Relaxed structures: P4/mmm CoPt(100) on P-4m2 InGaSb2(100) [zincblende (110)]

3 cells of CoPt(100) on 1 of InGaSb2(100), with [011] along [010]; the film is strained by −1.3% and −3.3% in the plane and +2.5% along its normal. The learned potential PET-MAD placed the film on the substrate, for up to three pairs of terminations. DFT then relaxed up to 6 Å on each side of the interface, with the rest of the substrate held and the rest of the film rigid, and the same atoms of each slab alone.

The interface (15 Co, 5 Ga, 5 In, 15 Pt and 10 Sb atoms), relaxed in r2SCAN+rVV10:
50
Lattice="4.4447 0 0 0 6.3882 0 0 0 48" pbc="T T F"
Sb 2.215 4.46 6.922
In 4.438 5.939 7.673
Ga 2.228 3.246 9.305
Sb 0.003 1.752 9.364
In 0 0 11.582
Sb 2.222 4.681 11.582
Sb 0 1.708 13.804
Ga 2.222 3.194 13.804
In 0 0 16.027
Sb 2.222 4.681 16.027
Sb 0 1.708 18.249
Ga 2.222 3.194 18.249
In 0 0 20.471
Sb 2.222 4.681 20.471
Sb 4.441 1.737 22.659
Ga 2.221 3.196 22.671
In 0.005 6.329 24.77
Sb 2.229 4.641 24.898
Sb 0.267 1.332 27.257
Ga 2.072 3.966 27.495
Pt 2.524 1.646 28.718
Pt 4.252 3.617 28.697
Pt 1.14 5.836 28.853
Co 1.95 3.736 30.234
Co 3.378 5.821 30.158
Co 0.39 1.569 30.266
Pt 2.636 1.591 31.507
Pt 4.144 3.711 31.511
Pt 1.172 5.841 31.557
Co 0.423 1.586 32.878
Co 1.917 3.714 32.89
Co 3.393 5.848 32.879
Pt 2.653 1.59 34.227
Pt 4.135 3.719 34.227
Pt 1.171 5.848 34.227
Co 0.431 1.59 35.597
Co 1.912 3.719 35.597
Co 3.394 5.848 35.597
Pt 2.653 1.59 36.966
Pt 4.135 3.719 36.966
Pt 1.171 5.848 36.966
Co 0.431 1.59 38.336
Co 1.912 3.719 38.336
Co 3.394 5.848 38.336
Pt 2.653 1.59 39.706
Pt 4.135 3.719 39.706
Pt 1.171 5.848 39.706
Co 0.431 1.59 41.076
Co 1.912 3.719 41.076
Co 3.394 5.848 41.076

The strained slab of P4/mmm CoPt(100) alone (15 Co and 15 Pt atoms), relaxed in r2SCAN+rVV10:
30
Lattice="4.4447 0 0 0 6.3882 0 0 0 25.6" pbc="T T F"
Pt 2.651 1.585 6.752
Pt 4.132 3.714 6.752
Pt 1.169 5.844 6.752
Co 0.428 1.585 8.046
Co 1.91 3.714 8.046
Co 3.391 5.843 8.046
Pt 2.651 1.585 9.429
Pt 4.132 3.714 9.429
Pt 1.169 5.844 9.429
Co 0.429 1.585 10.803
Co 1.91 3.715 10.803
Co 3.392 5.844 10.803
Pt 2.651 1.585 12.115
Pt 4.132 3.714 12.115
Pt 1.169 5.844 12.115
Co 0.428 1.585 13.485
Co 1.91 3.714 13.485
Co 3.391 5.844 13.485
Pt 2.651 1.585 14.855
Pt 4.132 3.714 14.855
Pt 1.169 5.844 14.855
Co 0.428 1.585 16.224
Co 1.91 3.714 16.224
Co 3.391 5.844 16.224
Pt 2.651 1.585 17.594
Pt 4.132 3.714 17.594
Pt 1.169 5.844 17.594
Co 0.428 1.585 18.964
Co 1.91 3.714 18.964
Co 3.391 5.844 18.964

The interface (15 Co, 5 Ga, 5 In, 15 Pt and 10 Sb atoms), relaxed in r2SCAN+rVV10:
50
Lattice="4.4447 0 0 0 6.3882 0 0 0 48" pbc="T T F"
Sb 2.215 4.46 7.011
In 4.438 5.939 7.762
Ga 2.228 3.246 9.394
Sb 0.003 1.752 9.454
In 0 0 11.671
Sb 2.222 4.681 11.671
Sb 0 1.708 13.893
Ga 2.222 3.194 13.893
In 0 0 16.116
Sb 2.222 4.681 16.116
Sb 0 1.708 18.338
Ga 2.222 3.194 18.338
In 0 0 20.56
Sb 2.222 4.681 20.56
Sb 4.436 1.721 22.768
Ga 2.216 3.186 22.759
In 4.44 6.333 24.919
Sb 2.219 4.648 24.982
Sb 0.3 1.501 27.292
Ga 1.878 3.766 27.481
Co 2.579 1.547 28.713
Co 4.025 3.696 28.729
Co 1.081 5.8 28.733
Pt 3.291 5.803 29.984
Pt 0.333 1.532 30.098
Pt 1.812 3.679 30.077
Co 2.561 1.549 31.424
Co 4.033 3.673 31.422
Co 1.062 5.797 31.435
Pt 3.29 5.807 32.743
Pt 0.333 1.544 32.767
Pt 1.811 3.678 32.763
Co 2.552 1.547 34.093
Co 4.034 3.676 34.093
Co 1.071 5.806 34.093
Pt 0.33 1.547 35.462
Pt 1.811 3.676 35.462
Pt 3.293 5.806 35.462
Co 2.552 1.547 36.832
Co 4.034 3.676 36.832
Co 1.071 5.806 36.832
Pt 0.33 1.547 38.202
Pt 1.811 3.676 38.202
Pt 3.293 5.806 38.202
Co 2.552 1.547 39.571
Co 4.034 3.676 39.571
Co 1.071 5.806 39.571
Pt 0.33 1.547 40.941
Pt 1.811 3.676 40.941
Pt 3.293 5.806 40.941

The strained slab of P4/mmm CoPt(100) alone (15 Co and 15 Pt atoms), relaxed in r2SCAN+rVV10:
30
Lattice="4.4447 0 0 0 6.3882 0 0 0 25.6" pbc="T T F"
Co 2.557 1.548 6.897
Co 4.038 3.678 6.897
Co 1.075 5.807 6.897
Pt 0.34 1.559 8.021
Pt 1.822 3.688 8.021
Pt 3.303 5.818 8.021
Co 2.557 1.549 9.461
Co 4.038 3.678 9.461
Co 1.075 5.808 9.461
Pt 0.332 1.546 10.786
Pt 1.814 3.675 10.786
Pt 3.296 5.805 10.786
Co 2.554 1.545 12.115
Co 4.035 3.674 12.115
Co 1.072 5.804 12.115
Pt 0.332 1.545 13.485
Pt 1.813 3.674 13.485
Pt 3.295 5.804 13.485
Co 2.554 1.545 14.855
Co 4.035 3.674 14.855
Co 1.072 5.804 14.855
Pt 0.332 1.545 16.224
Pt 1.813 3.674 16.224
Pt 3.295 5.804 16.224
Co 2.554 1.545 17.594
Co 4.035 3.674 17.594
Co 1.072 5.804 17.594
Pt 0.332 1.545 18.964
Pt 1.813 3.674 18.964
Pt 3.295 5.804 18.964

The interface (15 Co, 5 Ga, 5 In, 15 Pt and 10 Sb atoms), relaxed in r2SCAN+rVV10:
50
Lattice="4.4447 0 0 0 6.3882 0 0 0 48" pbc="T T F"
Sb 4.442 1.559 6.774
Ga 2.219 2.757 7.634
In 0.003 0.079 9.206
Sb 2.222 4.736 9.367
Sb 0 1.708 11.534
Ga 2.222 3.194 11.534
In 0 0 13.757
Sb 2.222 4.681 13.757
Sb 0 1.708 15.979
Ga 2.222 3.194 15.979
In 0 0 18.201
Sb 2.222 4.681 18.201
Sb 0 1.708 20.424
Ga 2.222 3.194 20.424
Sb 2.238 4.699 22.621
In 0.015 6.38 22.624
Sb 0.063 1.725 24.82
Ga 2.287 3.218 24.814
Sb 2.419 4.275 27.331
In 4.276 0.614 27.367
Pt 0.248 4.589 28.829
Pt 1.999 0.157 28.861
Pt 3.234 2.441 29.002
Co 1.058 2.395 30.295
Co 4.122 0.323 30.355
Co 2.554 4.536 30.408
Pt 1.866 0.293 31.644
Pt 0.352 4.564 31.637
Pt 3.327 2.427 31.694
Co 4.084 0.3 33.015
Co 1.107 2.435 33.021
Co 2.583 4.56 33.024
Pt 1.852 0.305 34.363
Pt 3.333 2.434 34.363
Pt 0.37 4.564 34.363
Co 4.074 0.305 35.733
Co 1.111 2.434 35.733
Co 2.593 4.564 35.733
Pt 1.852 0.305 37.103
Pt 3.333 2.434 37.103
Pt 0.37 4.564 37.103
Co 4.074 0.305 38.472
Co 1.111 2.434 38.472
Co 2.593 4.564 38.472
Pt 1.852 0.305 39.842
Pt 3.333 2.434 39.842
Pt 0.37 4.564 39.842
Co 4.074 0.305 41.212
Co 1.111 2.434 41.212
Co 2.593 4.564 41.212
